Relaxed structures from a DFT study of gaseous ReO3Me; name: methyltrioxorhenium

They can include metastable forms and fragments. An ion may have rearranged or come apart. Learned potentials proposed many of the starting structures.

The neutral form of Re(O)3Me (1 C, 3 H, 3 O and 1 Re atoms, singlet), relaxed in ωB97X-D3(BJ):
8
pbc="F F F"
Re -0.579 -0.786 -0.225
O 0.477 -1.987 -0.777
O -1.644 -0.238 -1.42
O -1.358 -1.199 1.219
C 0.622 0.843 0.241
H 1.335 0.55 1.013
H 1.155 1.161 -0.657
H -0.008 1.655 0.606

The cation of Re(O)3Me (1 C, 3 H, 3 O and 1 Re atoms, charge +1, doublet), relaxed in ωB97X-D3(BJ):
8
pbc="F F F"
Re -1.258 -1.235 0.06
O 0.28 -0.352 0.032
O -2.191 -1.193 -1.316
O -2.202 -1.08 1.419
C 1.187 0.785 -0.037
H 1.015 1.397 0.845
H 2.191 0.362 -0.039
H 0.979 1.317 -0.963

The anion of Re(O)3Me (1 C, 3 H, 3 O and 1 Re atoms, charge -1, doublet), relaxed in ωB97X-D3(BJ):
8
pbc="F F F"
Re -0.469 -0.781 -0.539
O 0.74 -1.942 -0.977
O -1.553 -0.073 -1.69
O -1.321 -1.266 0.941
C 0.527 0.81 0.419
H 1.131 0.394 1.229
H 1.167 1.392 -0.25
H -0.223 1.467 0.867
